Relaxed point defects in Lu3Ga5O12 (Ia-3d)

Each is one defect in a periodic cell, named by the atoms that it adds and removes. Nearby atoms may have rearranged, and its site needn't be the most stable one. Unless it was free, the lattice is the bulk crystal's, which may come from another functional.

Hf in place of one Ga atom (Ga19HfLu12O48, charge +1), loosely relaxed in r2SCAN:
80
Lattice="6.0858 6.0858 -6.0858 6.0858 6.0858 6.0858 6.0858 -6.0858 -6.0858" pbc="T T T"
O 11.837 0.713 -10.275
Ga 10.631 -0.012 -9.068
O 13.39 2.345 -8.804
O 9.439 1.216 -8.419
Ga 12.172 3.029 -7.608
O 8.425 3.378 -7.298
O 7.906 -0.334 -6.793
O 6.801 -4.187 -6.425
O 11.467 1.821 -6.421
O 12.864 4.25 -6.414
Ga 9.118 -1.519 -6.089
Ga 6.086 0.001 -6.087
Lu 9.124 1.512 -6.095
Ga 9.191 4.545 -6.1
Lu 15.149 4.535 -6.099
O 6.795 1.816 -5.771
O 10.337 -0.326 -5.394
O 7.985 5.749 -5.371
O 13.989 6.401 -5.38
O 8.433 -2.714 -4.871
O 14.515 2.712 -4.873
O 9.841 3.352 -4.873
Lu 12.168 3.035 -4.574
Lu 6.099 -2.978 -4.541
Ga 6.097 2.981 -4.546
O 12.489 0.708 -4.271
O 11.839 5.38 -4.266
O 6.412 -0.692 -4.25
O 8.798 1.214 -3.746
O 15.551 4.874 -3.749
O 9.458 7.303 -3.745
O 4.873 2.329 -3.351
O 7.3 3.747 -3.381
O 13.386 8.428 -3.378
Lu 10.628 -0.012 -3.111
Ga 10.652 6.086 -3.057
Lu 13.69 6.083 -3.051
Ga 3.044 -3.043 -3.045
Lu 4.567 0.004 -3.038
Ga 7.608 0.001 -3.033
Ga 3.045 3.043 -3.044
Ga 9.131 3.043 -3.044
Lu 7.637 6.1 -2.973
O 4.875 -2.343 -2.714
O 10.961 2.339 -2.71
O 13.387 3.756 -2.736
O 8.801 -1.217 -2.346
O 2.707 1.214 -2.339
O 9.463 4.873 -2.344
O 6.42 0.705 -1.823
O 5.774 5.378 -1.818
O 11.847 6.777 -1.838
Lu 12.16 9.062 -1.553
Lu 6.091 3.051 -1.517
Ga 12.161 3.104 -1.543
O 8.417 2.735 -1.216
O 3.744 3.374 -1.214
O 9.829 8.801 -1.22
O 4.272 -0.316 -0.71
O 10.273 0.336 -0.716
O 7.924 6.413 -0.692
O 11.465 4.27 -0.317
Ga 6.087 0.001 -0.001
Lu 3.112 1.546 0.009
Ga 9.069 1.542 0.011
Lu 9.137 4.573 0.004
Ga 6.088 6.087 -0.002
Ga 9.143 7.609 0
O 5.395 1.837 0.324
O 6.793 4.265 0.331
O 11.462 10.274 0.335
O 10.352 6.42 0.705
O 9.835 2.707 1.211
Ga 6.088 3.056 1.519
O 8.822 4.87 2.329
O 4.868 3.743 2.711
Ga 3.045 3.042 3.041
Ga 7.631 6.098 2.979
O 6.425 5.373 4.184
Hf 6.086 6.086 6.081

Hf in place of one Ga atom (Ga19HfLu12O48, charge -1), loosely relaxed in r2SCAN:
80
Lattice="6.0858 6.0858 -6.0858 6.0858 6.0858 6.0858 6.0858 -6.0858 -6.0858" pbc="T T T"
O 11.796 0.923 -10.284
Ga 10.705 -0.134 -9.195
Ga 9.172 2.999 -9.115
O 13.382 2.332 -8.798
O 9.497 1.137 -8.461
Ga 12.154 2.99 -7.611
O 8.484 3.325 -7.296
O 7.911 -0.279 -6.735
O 6.815 -4.249 -6.401
O 11.465 1.809 -6.387
O 12.804 4.235 -6.411
Lu 15.083 4.511 -6.175
Ga 9.125 -1.51 -6.087
Ga 9.216 4.526 -6.102
Ga 12.157 6.082 -6.073
Ga 6.091 0.099 -6.026
Lu 9.12 1.52 -6.033
Hf 6.029 5.945 -5.944
O 6.745 1.965 -5.68
O 10.343 -0.349 -5.358
O 8.017 5.734 -5.392
O 13.97 6.387 -5.381
O 8.431 -2.715 -4.877
O 14.478 2.683 -4.897
O 9.875 3.362 -4.85
Lu 6.106 -2.979 -4.54
Lu 12.176 3.031 -4.543
Ga 6.018 3.478 -4.492
O 6.428 -0.653 -4.239
O 12.49 0.683 -4.244
O 11.844 5.388 -4.242
O 15.477 4.85 -3.82
O 9.442 7.26 -3.791
O 8.882 1.182 -3.715
O 4.889 2.395 -3.377
O 13.415 8.397 -3.388
O 7.455 3.641 -3.205
Lu 4.587 0.038 -3.056
Ga 9.11 9.077 -3.062
Lu 10.668 -0.063 -3.022
Ga 7.628 0.036 -3.032
Ga 9.202 3.006 -2.976
Lu 7.614 5.968 -3.009
Ga 10.655 6.104 -3.03
Lu 13.722 6.075 -3.037
O 4.888 -2.326 -2.705
O 11.005 2.335 -2.681
O 13.404 3.746 -2.705
O 8.786 -1.239 -2.359
O 2.733 1.223 -2.36
O 9.514 4.881 -2.289
O 6.426 0.703 -1.813
O 5.767 5.364 -1.79
O 11.873 6.774 -1.817
Lu 6.122 3.022 -1.525
Ga 12.202 3.074 -1.49
Lu 12.167 9.007 -1.528
O 9.73 8.641 -1.308
O 3.73 3.387 -1.217
O 8.461 2.712 -1.137
O 4.269 -0.312 -0.722
O 10.268 0.368 -0.703
O 7.889 6.351 -0.681
O 11.509 4.284 -0.295
O 11.139 10.231 -0.1
Lu 3.061 1.536 -0.014
Lu 9.145 4.549 0.026
Ga 6.071 6.06 0.018
Ga 9.096 7.561 -0.007
Ga 9.088 1.525 0.08
O 5.381 1.824 0.333
O 6.789 4.238 0.354
O 10.333 6.41 0.719
O 9.84 2.734 1.237
Ga 6.095 3.026 1.531
O 8.836 4.865 2.361
O 4.87 3.708 2.724
Ga 7.64 6.084 3.017
Ga 9.151 9.123 3.016
O 6.478 5.379 4.24

Hf in place of one Ga atom (Ga19HfLu12O48, charge +1), relaxed in HSE06:
80
Lattice="6.0858 6.0858 -6.0858 6.0858 6.0858 6.0858 6.0858 -6.0858 -6.0858" pbc="T T T"
O 11.836 0.698 -10.28
Ga 10.632 -0.011 -9.068
O 13.388 2.353 -8.803
O 9.44 1.214 -8.425
Ga 12.171 3.032 -7.609
O 8.434 3.381 -7.297
O 7.91 -0.335 -6.784
O 6.786 -4.192 -6.424
O 11.476 1.823 -6.423
O 12.861 4.247 -6.416
Ga 9.119 -1.521 -6.09
Ga 6.087 0 -6.088
Lu 9.123 1.516 -6.095
Ga 9.192 4.545 -6.099
Lu 15.149 4.54 -6.1
O 6.787 1.817 -5.769
O 10.334 -0.327 -5.399
O 7.98 5.748 -5.388
O 13.989 6.404 -5.388
O 8.44 -2.714 -4.873
O 14.524 2.713 -4.876
O 9.835 3.353 -4.875
Lu 12.166 3.035 -4.571
Lu 6.099 -2.977 -4.543
Ga 6.098 2.981 -4.546
O 12.491 0.7 -4.271
O 11.837 5.39 -4.264
O 6.415 -0.687 -4.248
O 8.8 1.211 -3.737
O 15.555 4.876 -3.741
O 9.458 7.301 -3.736
O 4.875 2.338 -3.354
O 7.298 3.739 -3.383
O 13.383 8.436 -3.375
Lu 10.63 -0.012 -3.11
Ga 10.651 6.084 -3.056
Lu 13.691 6.079 -3.052
Ga 3.044 -3.043 -3.045
Lu 4.568 0.007 -3.037
Ga 7.609 0.002 -3.034
Ga 3.044 3.043 -3.045
Ga 9.13 3.043 -3.044
Lu 7.633 6.098 -2.977
O 4.877 -2.35 -2.714
O 10.963 2.347 -2.706
O 13.385 3.749 -2.735
O 8.802 -1.214 -2.354
O 9.461 4.875 -2.352
O 2.705 1.211 -2.348
O 6.423 0.696 -1.825
O 5.77 5.386 -1.818
O 11.845 6.774 -1.841
Lu 6.094 3.051 -1.518
Ga 12.162 3.104 -1.542
Lu 12.16 9.063 -1.548
O 8.425 2.733 -1.214
O 3.736 3.374 -1.213
O 9.821 8.801 -1.217
O 4.271 -0.318 -0.702
O 10.279 0.337 -0.7
O 7.927 6.414 -0.69
O 11.473 4.27 -0.32
Ga 6.087 0 -0.001
Lu 3.111 1.545 0.01
Ga 9.068 1.542 0.01
Lu 9.137 4.57 0.005
Ga 6.087 6.086 -0.002
Ga 9.141 7.608 0
O 5.399 1.84 0.326
O 6.783 4.263 0.334
O 11.476 10.278 0.336
O 10.35 6.422 0.695
O 9.826 2.704 1.208
Ga 6.089 3.055 1.52
O 8.82 4.872 2.336
O 4.872 3.734 2.713
Ga 3.044 3.043 3.041
Ga 7.628 6.097 2.979
O 6.425 5.387 4.191
Hf 6.087 6.087 6.082

Hf in place of one Ga atom (Ga19HfLu12O48, atomic moments summing to 0.6 μB), loosely relaxed in HSE06:
80
Lattice="6.0858 6.0858 -6.0858 6.0858 6.0858 6.0858 6.0858 -6.0858 -6.0858" pbc="T T T"
O 11.841 0.707 -10.285
Ga 10.634 -0.016 -9.077
O 13.389 2.347 -8.809
O 9.443 1.211 -8.428
Ga 12.174 3.032 -7.614
O 8.43 3.376 -7.305
O 7.913 -0.335 -6.795
O 6.795 -4.19 -6.427
O 11.475 1.823 -6.427
O 12.864 4.246 -6.417
Ga 9.123 -1.521 -6.094
Lu 9.125 1.515 -6.1
Ga 9.192 4.543 -6.109
Lu 15.149 4.539 -6.102
O 6.792 1.818 -5.778
O 10.337 -0.326 -5.402
O 7.985 5.75 -5.386
O 13.993 6.4 -5.389
O 8.437 -2.718 -4.88
O 14.521 2.711 -4.883
O 9.839 3.352 -4.883
Ga 6.104 2.982 -4.552
Lu 12.168 3.035 -4.577
Lu 6.098 -2.973 -4.544
O 6.413 -0.69 -4.255
O 12.489 0.702 -4.273
O 11.842 5.385 -4.269
O 15.554 4.873 -3.754
O 8.801 1.209 -3.749
O 9.458 7.299 -3.745
O 4.879 2.334 -3.36
O 7.3 3.745 -3.384
O 13.385 8.43 -3.382
Lu 10.625 -0.011 -3.119
Ga 9.132 3.042 -3.051
Ga 10.654 6.084 -3.06
Lu 13.693 6.079 -3.057
Lu 4.573 0.004 -3.044
Ga 7.61 0 -3.041
Lu 7.635 6.094 -2.981
O 4.88 -2.346 -2.719
O 10.963 2.339 -2.717
O 13.385 3.748 -2.741
O 8.805 -1.215 -2.355
O 9.462 4.875 -2.352
O 2.711 1.211 -2.346
O 6.423 0.7 -1.832
O 5.775 5.382 -1.827
O 11.851 6.773 -1.846
Lu 12.166 9.058 -1.556
Lu 6.096 3.049 -1.525
Ga 12.159 3.102 -1.549
O 8.425 2.733 -1.218
O 3.744 3.372 -1.217
O 9.826 8.801 -1.221
O 4.271 -0.316 -0.711
O 10.281 0.335 -0.716
O 7.927 6.409 -0.697
O 11.472 4.266 -0.322
Ga 6.089 -0.001 -0.008
Lu 3.116 1.546 0.002
Ga 9.073 1.54 0.007
Lu 9.14 4.568 0
Ga 6.088 6.084 -0.007
Ga 12.175 6.085 -0.008
Ga 9.142 7.605 -0.006
O 5.4 1.838 0.317
O 6.789 4.261 0.326
O 11.469 10.274 0.326
O 10.351 6.418 0.694
O 9.835 2.707 1.204
Ga 6.09 3.052 1.513
O 8.822 4.873 2.328
O 4.874 3.736 2.708
Ga 3.046 3.042 3.035
Ga 9.132 3.041 3.035
Ga 7.632 6.099 2.976
Ga 9.133 9.128 3.035
O 6.423 5.377 4.181
Hf 6.09 6.084 6.078

Hf in place of one Ga atom (Ga19HfLu12O48, charge -1), loosely relaxed in HSE06:
80
Lattice="6.0858 6.0858 -6.0858 6.0858 6.0858 6.0858 6.0858 -6.0858 -6.0858" pbc="T T T"
O 11.776 0.817 -10.287
Ga 10.649 -0.034 -9.098
Ga 9.147 3.04 -9.097
O 13.356 2.328 -8.815
O 9.452 1.183 -8.409
Ga 12.151 2.998 -7.616
O 8.483 3.362 -7.288
O 7.907 -0.304 -6.73
O 6.8 -4.262 -6.396
O 11.477 1.807 -6.403
O 12.793 4.233 -6.418
Lu 15.081 4.523 -6.199
Ga 9.126 -1.513 -6.079
Ga 9.218 4.542 -6.093
Ga 12.156 6.082 -6.073
Ga 6.093 0.073 -6.03
Lu 9.094 1.534 -6.035
Hf 6.037 5.883 -5.964
O 6.754 1.937 -5.699
O 10.341 -0.34 -5.377
O 8.046 5.779 -5.413
O 13.966 6.386 -5.37
O 8.435 -2.716 -4.878
O 14.503 2.703 -4.895
O 9.864 3.366 -4.852
Lu 6.091 -3.026 -4.552
Lu 12.174 3.022 -4.549
Ga 6.113 3.463 -4.535
O 6.429 -0.66 -4.239
O 12.494 0.684 -4.245
O 11.838 5.39 -4.241
O 15.537 4.889 -3.772
O 9.448 7.253 -3.779
O 8.879 1.178 -3.703
O 4.926 2.434 -3.392
O 13.398 8.417 -3.384
Lu 4.595 0.049 -3.059
Ga 3.103 3.061 -3.076
O 7.479 3.628 -3.148
Ga 9.092 9.062 -3.068
Lu 10.672 -0.072 -3.02
Ga 7.627 0.029 -3.04
Ga 9.215 2.997 -2.95
Lu 7.618 5.947 -3.03
Ga 10.652 6.095 -3.034
Lu 13.701 6.066 -3.04
O 4.884 -2.334 -2.705
O 11.012 2.347 -2.681
O 13.411 3.736 -2.71
O 8.775 -1.241 -2.373
O 2.75 1.237 -2.378
O 9.525 4.885 -2.284
O 6.44 0.699 -1.818
O 5.762 5.374 -1.82
O 11.866 6.756 -1.821
Lu 6.125 3.013 -1.523
Ga 12.216 3.059 -1.488
Lu 12.126 8.995 -1.537
O 9.689 8.616 -1.328
O 3.732 3.395 -1.209
O 8.485 2.702 -1.101
O 4.282 -0.317 -0.722
O 10.27 0.379 -0.692
O 7.891 6.347 -0.661
O 11.507 4.261 -0.296
O 11.082 10.247 -0.178
Lu 3.066 1.538 -0.012
Lu 9.149 4.544 0.028
Ga 6.074 6.062 0.012
Ga 9.091 7.564 0
Ga 9.101 1.514 0.103
O 5.392 1.821 0.337
O 6.768 4.239 0.35
O 10.341 6.419 0.704
O 9.824 2.717 1.276
Ga 6.087 3.032 1.528
O 8.835 4.89 2.356
O 4.857 3.701 2.71
Ga 7.647 6.108 3.016
O 6.492 5.386 4.223

Ti in place of one Lu atom (Ga20Lu11O48Ti, charge -1, atomic moments summing to 1.7 μB), loosely relaxed in r2SCAN:
80
Lattice="6.0858 6.0858 -6.0858 6.0858 6.0858 6.0858 6.0858 -6.0858 -6.0858" pbc="T T T"
O 11.841 0.743 -10.348
Ga 10.692 -0.001 -9.132
O 13.404 2.377 -8.802
O 9.464 1.205 -8.435
Ga 12.188 3.036 -7.611
O 8.434 3.356 -7.3
O 7.917 -0.321 -6.794
O 6.791 -4.249 -6.423
O 11.47 1.832 -6.415
O 12.869 4.253 -6.402
Ga 9.13 -1.524 -6.101
Lu 9.134 1.515 -6.087
Ga 9.115 4.564 -6.081
Lu 15.219 4.567 -6.089
Ga 6.092 6.088 -6.064
O 6.783 1.831 -5.775
O 10.343 -0.329 -5.399
O 7.899 5.755 -5.419
O 14.003 6.406 -5.384
O 8.426 -2.707 -4.883
O 14.52 2.727 -4.877
O 9.834 3.367 -4.878
Lu 6.103 -3.064 -4.56
Ga 6.102 3.049 -4.566
Lu 12.17 3.041 -4.562
O 6.412 -0.684 -4.258
O 12.489 0.698 -4.257
O 11.837 5.389 -4.253
O 9.466 7.305 -3.789
O 8.815 1.21 -3.747
O 15.55 4.879 -3.743
O 4.879 2.347 -3.377
O 7.319 3.709 -3.375
O 13.386 8.423 -3.367
Ga 3.051 -3.046 -3.047
Lu 4.566 -0.001 -3.046
Ga 7.615 -0.001 -3.046
Lu 10.652 -0.001 -3.046
Ga 3.051 3.044 -3.045
Ga 9.127 3.066 -3.042
Ti 7.606 6.084 -3.044
Ga 10.609 6.085 -3.046
Lu 13.692 6.084 -3.045
Ga 9.127 9.105 -3.05
O 4.88 -2.349 -2.715
O 10.961 2.35 -2.717
O 13.386 3.746 -2.725
O 2.719 1.211 -2.362
O 8.816 -1.21 -2.345
O 9.466 4.865 -2.301
O 6.412 0.683 -1.833
O 5.755 5.342 -1.83
O 11.837 6.781 -1.839
Lu 6.102 3.063 -1.532
Ga 12.173 3.053 -1.522
Lu 12.169 9.129 -1.531
O 8.426 2.706 -1.208
O 3.736 3.361 -1.219
O 9.834 8.803 -1.214
O 4.252 -0.331 -0.697
O 10.343 0.327 -0.693
O 7.899 6.415 -0.674
O 11.481 4.257 -0.321
Ga 6.08 0 0
Lu 3.029 1.515 0.02
Ga 9.131 1.523 0.009
Lu 9.115 4.571 -0.026
Ga 6.091 6.081 -0.027
Ga 12.166 6.084 -0.005
Ga 9.115 7.606 -0.011
O 5.396 1.828 0.315
O 6.791 4.247 0.332
O 11.47 10.338 0.323
O 10.337 6.415 0.692
O 9.822 2.724 1.212
Ga 6.087 3.031 1.516
O 8.805 4.872 2.356
O 4.875 3.735 2.711
Ga 7.602 6.085 3.039
O 6.403 5.386 4.251

Ti in place of one Lu atom (Ga40Lu23O96Ti, charge +1), relaxed in r2SCAN:
160
Lattice="0 0 -12.1715 0 12.1715 0 12.1715 0 0" pbc="T T T"
Ga 9.122 1.513 -12.163
Ga 3.045 4.559 -12.155
Lu 9.137 4.554 -12.167
Ga 0.004 6.086 -12.169
Ga 6.087 6.08 -12.17
Ga 3.045 10.641 -12.151
Ga 0.025 12.147 -12.162
Ga 6.068 12.165 -12.167
O 11.472 10.342 -11.864
O 5.346 1.813 -11.807
O 6.785 4.245 -11.841
O 0.702 7.923 -11.836
O 7.902 0.316 -11.469
O 4.255 5.76 -11.461
O 10.347 6.406 -11.472
O 1.848 11.825 -11.376
O 8.444 8.81 -10.962
O 3.743 9.436 -10.959
O 9.868 2.678 -10.942
O 2.351 3.347 -10.94
Lu 6.089 9.12 -10.652
Ga 0.002 9.155 -10.658
Ga 6.092 3.034 -10.641
Lu 0.024 3.053 -10.642
O 12.029 0.6 -10.268
O 0.332 5.372 -10.341
O 6.408 6.786 -10.335
O 5.724 11.477 -10.33
O 8.815 4.866 -9.822
O 2.7 7.311 -9.823
O 9.49 10.973 -9.825
O 3.184 1.139 -9.725
O 4.856 3.704 -9.453
O 10.987 8.438 -9.451
O 1.198 9.938 -9.472
O 7.312 2.339 -9.445
Ga 3.023 9.138 -9.154
Ga 4.522 0.003 -9.131
Lu 7.607 0.001 -9.13
Ga 10.693 0.004 -9.133
Ga 3.017 3.034 -9.104
Ga 9.146 3.038 -9.122
Ga 1.517 6.087 -9.128
Lu 4.558 6.085 -9.13
Ga 7.615 6.087 -9.13
Lu 10.658 6.086 -9.13
Ga 9.147 9.136 -9.136
Ti 1.523 12.163 -9.118
O 1.195 2.249 -8.782
O 10.981 3.739 -8.806
O 4.859 8.467 -8.805
O 7.314 9.834 -8.814
O 3.193 11.03 -8.529
O 9.49 1.201 -8.435
O 2.701 4.863 -8.434
O 8.817 7.307 -8.438
O 12.021 11.572 -7.988
O 5.724 0.696 -7.93
O 6.409 5.387 -7.925
O 0.331 6.801 -7.916
Ga 12.169 3.023 -7.598
Lu 6.087 3.053 -7.607
Lu 0.022 9.115 -7.613
Ga 6.094 9.139 -7.617
O 3.743 2.736 -7.299
O 8.442 3.363 -7.296
O 2.35 8.824 -7.32
O 9.868 9.494 -7.316
O 1.845 0.344 -6.898
O 10.347 5.768 -6.785
O 4.255 6.411 -6.798
O 7.901 11.856 -6.791
O 5.347 10.358 -6.451
O 11.471 1.831 -6.394
O 0.699 4.252 -6.419
O 6.786 7.927 -6.418
Ga 0.019 0.025 -6.096
Ga 6.067 0.007 -6.093
Ga 3.04 1.529 -6.113
Lu 9.125 1.523 -6.077
Lu 3.042 4.568 -6.077
Ga 9.134 4.569 -6.084
Ga 0.003 6.087 -6.086
Ga 6.087 6.092 -6.089
Ga 3.044 7.612 -6.104
Lu 9.136 7.618 -6.092
Lu 3.02 10.656 -6.072
Ga 9.12 10.66 -6.096
O 6.77 1.833 -5.768
O 5.389 4.262 -5.76
O 11.485 7.931 -5.77
O 0.692 10.363 -5.782
O 4.227 0.322 -5.395
O 7.92 5.771 -5.396
O 1.834 6.417 -5.397
O 10.355 11.848 -5.424
O 2.341 2.707 -4.881
O 9.825 3.37 -4.868
O 3.73 8.813 -4.888
O 8.429 9.461 -4.885
Ga 6.08 3.046 -4.561
Lu -0.001 3.053 -4.561
Lu 6.079 9.134 -4.575
Ga 12.17 9.148 -4.569
O 0.343 0.694 -4.269
O 11.851 5.391 -4.257
O 5.758 6.789 -4.259
O 6.398 11.481 -4.265
O 2.712 10.958 -3.759
O 8.806 1.206 -3.743
O 3.362 4.87 -3.74
O 9.456 7.302 -3.747
O 4.867 2.343 -3.364
O 7.294 3.734 -3.359
O 1.209 8.44 -3.375
O 10.96 9.841 -3.369
Ga 1.526 -0.001 -3.045
Lu 4.556 0.001 -3.044
Ga 7.599 0.001 -3.044
Lu 10.656 0.001 -3.043
Ga 3.039 3.041 -3.044
Ga 9.127 3.041 -3.037
Lu 1.521 6.086 -3.043
Ga 4.564 6.085 -3.045
Lu 7.607 6.086 -3.043
Ga 10.65 6.088 -3.042
Ga 3.04 9.129 -3.044
Ga 9.127 9.132 -3.05
O 10.96 2.332 -2.718
O 1.209 3.732 -2.713
O 7.295 8.438 -2.728
O 4.868 9.828 -2.725
O 2.711 1.212 -2.33
O 9.457 4.872 -2.34
O 3.363 7.3 -2.349
O 8.806 10.968 -2.344
O 6.399 0.693 -1.824
O 5.758 5.383 -1.829
O 11.852 6.783 -1.827
O 0.342 11.478 -1.821
Lu 6.077 3.038 -1.512
Ga 12.17 3.027 -1.516
Lu 0.001 9.12 -1.525
Ga 6.08 9.127 -1.526
O 8.43 2.712 -1.202
O 3.729 3.358 -1.201
O 9.826 8.803 -1.219
O 2.344 9.462 -1.209
O 10.358 0.324 -0.662
O 1.834 5.755 -0.689
O 7.92 6.401 -0.692
O 4.232 11.849 -0.696
O 0.693 1.811 -0.306
O 11.485 4.243 -0.315
O 5.389 7.91 -0.328
O 6.772 10.339 -0.32
Lu 3.018 1.513 -0.013
Lu 3.044 7.603 -0.01
Ga 9.135 7.603 -0.003
Lu 9.127 10.649 -0.01

Ti in place of one Lu atom (Ga40Lu23O96Ti, atomic moments summing to 0.9 μB), relaxed in r2SCAN:
160
Lattice="0 0 -12.1715 0 12.1715 0 12.1715 0 0" pbc="T T T"
Ga 9.126 1.514 -12.165
Ga 3.043 4.556 -12.161
Lu 9.139 4.555 -12.161
Ga 0.004 6.078 -12.168
Ga 6.088 6.081 -12.17
Ga 3.036 10.642 -12.16
Ga 6.074 12.165 -12.167
Lu 3.02 1.505 -12.144
Ga 0.015 12.155 -12.149
O 11.467 10.335 -11.861
O 5.37 1.82 -11.823
O 6.784 4.248 -11.843
O 0.701 7.915 -11.847
O 7.908 0.318 -11.472
O 4.255 5.758 -11.468
O 10.345 6.407 -11.472
O 1.834 11.822 -11.424
O 8.438 8.805 -10.962
O 3.748 9.438 -10.966
O 9.844 2.695 -10.948
O 2.342 3.359 -10.945
Ga 0.009 9.143 -10.657
Lu 6.086 9.125 -10.651
Lu 0.022 3.016 -10.633
Ga 6.089 3.037 -10.642
O 11.938 0.657 -10.3
O 0.33 5.379 -10.338
O 6.409 6.783 -10.337
O 5.746 11.473 -10.334
O 3.276 1.172 -9.785
O 8.812 4.87 -9.823
O 2.714 7.305 -9.826
O 9.469 10.968 -9.828
O 4.864 3.721 -9.451
O 10.973 8.436 -9.457
O 1.211 9.877 -9.473
O 7.307 2.344 -9.447
Ga 4.535 0.004 -9.131
Lu 7.607 0.001 -9.129
Ga 10.679 0.003 -9.132
Ga 3.027 3.02 -9.112
Ga 9.14 3.039 -9.122
Ga 1.524 6.086 -9.128
Lu 4.56 6.085 -9.129
Ga 7.613 6.087 -9.129
Lu 10.66 6.086 -9.128
Ga 3.03 9.149 -9.146
Ga 9.141 9.134 -9.135
Ti 1.522 12.165 -9.121
O 1.209 2.296 -8.779
O 10.971 3.738 -8.799
O 4.865 8.451 -8.806
O 7.307 9.829 -8.811
O 3.277 11.003 -8.481
O 9.469 1.206 -8.43
O 2.714 4.867 -8.43
O 8.812 7.304 -8.435
O 11.937 11.524 -7.96
O 5.745 0.7 -7.924
O 6.41 5.389 -7.92
O 0.331 6.793 -7.917
Ga 0.007 3.032 -7.599
Lu 6.085 3.047 -7.606
Ga 6.09 9.135 -7.615
Lu 0.021 9.154 -7.623
O 3.747 2.732 -7.291
O 8.437 3.367 -7.295
O 2.344 8.814 -7.312
O 9.845 9.479 -7.309
O 1.832 0.345 -6.834
O 10.344 5.766 -6.784
O 4.255 6.414 -6.79
O 7.907 11.854 -6.786
O 11.467 1.838 -6.395
O 0.7 4.258 -6.408
O 6.784 7.924 -6.415
O 5.369 10.353 -6.435
Ga 0.013 0.017 -6.107
Ga 6.073 0.007 -6.091
Ga 3.034 1.528 -6.099
Lu 9.128 1.523 -6.082
Lu 3.043 4.569 -6.079
Ga 9.132 4.569 -6.083
Ga 0.004 6.094 -6.088
Ga 6.087 6.091 -6.088
Ga 3.043 7.616 -6.096
Lu 9.138 7.617 -6.095
Lu 3.021 10.666 -6.111
Ga 9.125 10.658 -6.092
O 6.777 1.834 -5.762
O 5.39 4.262 -5.757
O 11.478 7.928 -5.772
O 0.699 10.355 -5.771
O 4.241 0.329 -5.392
O 7.919 5.77 -5.391
O 1.834 6.418 -5.39
O 10.349 11.85 -5.408
O 2.342 2.718 -4.872
O 9.823 3.372 -4.866
O 3.736 8.815 -4.885
O 8.431 9.458 -4.881
Lu -0.001 3.05 -4.558
Ga 6.082 3.045 -4.56
Ga 0 9.139 -4.573
Lu 6.076 9.139 -4.574
O 0.329 0.697 -4.262
O 11.85 5.394 -4.256
O 5.759 6.788 -4.256
O 6.402 11.478 -4.26
O 8.805 1.209 -3.74
O 3.364 4.871 -3.736
O 9.455 7.3 -3.745
O 2.712 10.96 -3.75
O 4.87 2.344 -3.364
O 7.295 3.737 -3.359
O 1.208 8.434 -3.375
O 10.959 9.833 -3.37
Ga 3.039 9.131 -3.051
Ga 1.52 -0.001 -3.043
Lu 4.554 0 -3.043
Ga 7.601 0 -3.043
Lu 10.654 0 -3.042
Ga 3.039 3.039 -3.035
Ga 9.127 3.041 -3.037
Lu 1.521 6.086 -3.043
Ga 4.564 6.085 -3.043
Lu 7.607 6.086 -3.043
Ga 10.65 6.087 -3.042
Ga 9.127 9.131 -3.048
O 10.959 2.339 -2.714
O 1.209 3.738 -2.711
O 7.295 8.435 -2.727
O 4.87 9.827 -2.722
O 3.364 7.299 -2.351
O 2.712 1.21 -2.336
O 9.455 4.873 -2.34
O 8.805 10.964 -2.345
O 6.403 0.694 -1.826
O 5.759 5.384 -1.829
O 11.851 6.779 -1.828
O 0.329 11.474 -1.824
Ga 0 3.033 -1.512
Lu 6.076 3.033 -1.512
Lu 0 9.122 -1.526
Ga 6.082 9.126 -1.525
O 8.431 2.714 -1.204
O 3.736 3.356 -1.201
O 9.824 8.801 -1.219
O 2.343 9.451 -1.215
O 10.35 0.322 -0.677
O 1.834 5.754 -0.695
O 7.92 6.402 -0.694
O 4.243 11.843 -0.695
O 0.701 1.817 -0.316
O 11.479 4.245 -0.313
O 5.391 7.91 -0.328
O 6.777 10.338 -0.324
Lu 3.043 7.601 -0.006
Ga 9.133 7.603 -0.002
Lu 9.129 10.649 -0.004
